Relaxed point defects in SrSiO3 (Pm-3m)

Each is one defect in a periodic cell, named by the atoms that it adds and removes. Nearby atoms may have rearranged, and its site needn't be the most stable one. Unless it was free, the lattice is the bulk crystal's, which may come from another functional.

Al in place of one Si atom (AlO48Si15Sr16, charge -1), loosely relaxed in r2SCAN:
80
Lattice="7.3156 7.3156 0 7.3156 0 -7.3156 0 7.3156 -7.3156" pbc="T T T"
Sr 7.323 7.322 -14.626
Sr 10.964 10.966 -14.618
Al 9.145 9.145 -12.801
Si 12.802 12.798 -12.803
O 12.792 14.616 -12.803
Sr 3.66 7.314 -10.973
Sr 7.321 7.314 -10.98
Sr 10.963 7.326 -10.98
O 5.477 9.141 -10.963
Sr 7.319 10.969 -10.978
Sr 10.966 10.956 -10.99
Sr 14.625 10.974 -10.971
O 12.799 12.799 -10.969
O 9.14 9.142 -10.888
O 3.669 9.142 -9.153
Si 9.145 9.142 -9.15
O 5.484 3.661 -9.145
Si 5.486 5.485 -9.145
O 7.31 5.485 -9.143
Si 9.143 5.484 -9.147
O 5.485 7.31 -9.142
O 9.144 7.302 -9.133
Si 5.487 9.143 -9.146
O 7.305 9.14 -9.135
O 10.985 9.143 -9.132
Si 12.802 9.142 -9.145
O 9.145 10.983 -9.134
Si 9.143 12.801 -9.146
O 10.978 12.797 -9.149
Sr 7.323 3.647 -7.311
Sr 3.66 3.658 -7.316
O 5.488 5.486 -7.321
O 9.144 5.498 -7.329
Sr 3.644 7.313 -7.311
Sr 7.318 7.312 -7.319
Sr 10.974 7.316 -7.316
O 5.495 9.138 -7.327
O 9.144 9.143 -7.314
O 12.791 9.142 -7.328
Sr 7.311 10.97 -7.32
O 9.141 12.786 -7.329
Si 5.492 1.825 -5.488
O 7.231 1.826 -5.485
O 5.477 3.665 -5.487
O 9.14 3.741 -5.486
Si 1.829 5.493 -5.489
O 3.669 5.475 -5.485
Si 5.487 5.482 -5.487
O 7.304 5.497 -5.489
Si 9.145 5.479 -5.489
O 10.985 5.499 -5.487
O 1.827 7.232 -5.488
O 5.497 7.301 -5.489
O 9.144 7.315 -5.487
O 3.742 9.136 -5.491
Si 5.479 9.143 -5.486
O 7.315 9.141 -5.488
Si 9.144 9.144 -5.486
O 10.972 9.143 -5.486
O 5.499 10.982 -5.49
O 9.143 10.973 -5.487
O 7.305 12.789 -5.49
O 1.829 1.828 -3.657
Sr 3.662 3.657 -3.657
O 5.484 5.488 -3.654
Sr 7.315 7.312 -3.656
O 1.83 5.473 -3.649
O 9.146 5.496 -3.648
O 5.499 9.139 -3.646
Si 1.828 1.827 -1.821
O 1.831 3.667 -1.841
O 5.484 3.661 -1.827
O 3.662 5.486 -1.829
Si 5.486 5.484 -1.83
O 7.31 5.486 -1.828
O 5.486 7.308 -1.829
O 9.144 7.302 -1.842
O 7.304 9.142 -1.841
O 1.829 1.825 -0.083
O 5.486 5.486 -0.006

Al in place of one Si atom (AlO48Si15Sr16, charge +1), loosely relaxed in r2SCAN:
80
Lattice="7.3156 7.3156 0 7.3156 0 -7.3156 0 7.3156 -7.3156" pbc="T T T"
O 8.785 7.666 -12.808
O 7.665 8.79 -12.801
Al 9.378 9.375 -12.803
Si 12.799 12.794 -12.803
O 5.49 5.486 -10.951
Sr 10.954 7.327 -10.972
O 12.818 9.152 -10.959
Sr 7.333 10.951 -10.972
O 9.155 12.816 -10.959
Sr 7.284 3.651 -10.935
Sr 7.294 7.287 -10.908
Sr 11.013 11.012 -10.926
Sr 10.968 14.594 -10.935
O 9.235 9.229 -10.839
O 9.15 7.29 -9.158
O 7.295 9.145 -9.162
Si 12.808 9.14 -9.162
Si 9.142 12.805 -9.164
O 5.492 3.658 -9.105
O 3.659 5.489 -9.104
Si 5.485 5.483 -9.123
O 7.309 5.477 -9.122
Si 9.141 5.489 -9.129
O 5.48 7.306 -9.123
Si 5.494 9.139 -9.128
O 11.028 9.148 -9.076
O 14.61 9.146 -9.132
Si 9.164 9.159 -9.137
O 9.152 11.023 -9.077
O 9.148 14.606 -9.128
Sr 10.969 7.283 -7.355
Sr 7.285 10.963 -7.356
Sr 7.333 3.632 -7.32
Sr 3.675 3.671 -7.323
O 5.482 5.48 -7.28
O 9.156 5.497 -7.332
Sr 3.636 7.332 -7.32
Sr 7.313 7.312 -7.337
O 9.128 9.125 -7.332
O 5.502 9.151 -7.333
O 5.515 1.793 -7.227
O 1.798 5.512 -7.225
Si 5.249 1.766 -5.489
O 5.528 3.563 -5.489
O 9.156 3.797 -5.485
Si 1.772 5.244 -5.486
O 3.569 5.524 -5.49
Si 5.539 5.534 -5.488
O 7.311 5.491 -5.49
Si 9.159 5.512 -5.488
O 10.997 5.506 -5.49
O 5.494 7.306 -5.488
O 9.13 7.304 -5.489
O 12.782 7.311 -5.487
O 7.307 9.126 -5.486
Si 9.094 9.091 -5.488
O 10.887 9.116 -5.486
O 3.799 9.15 -5.487
Si 5.515 9.154 -5.488
O 9.12 10.883 -5.485
O 5.509 10.992 -5.489
O 7.316 12.776 -5.489
O 5.517 1.795 -3.751
O 1.798 5.516 -3.753
Sr 3.676 3.673 -3.655
O 5.482 5.477 -3.696
Sr 7.312 7.307 -3.638
O 9.127 9.122 -3.642
O 3.712 1.833 -1.901
O 1.837 3.709 -1.903
O 5.492 3.657 -1.87
O 3.66 5.488 -1.869
Si 5.484 5.482 -1.854
O 7.308 5.475 -1.852
O 5.479 7.306 -1.854
Si 1.848 1.844 -1.838
O 1.919 1.918 -0.138
Sr 7.291 7.291 -0.068
Sr 3.698 3.692 -0.049
O 5.49 5.486 -0.024
